Relaxed crystal structures

Ba3Ru2O9 (R-3m), relaxed in r2SCAN+U:
{"group": "R-3m", "cell": {"a": 5.704, "c": 20.538}, "sites": [["Ba", "3a", 0, 0, 0], ["Ba", "6c", 0, 0, 0.2157], ["Ru", "6c", 0, 0, 0.3935], ["O", "9e", 0.5, 0, 0], ["O", "18h", 0.1757, 0.8243, 0.1067]]}
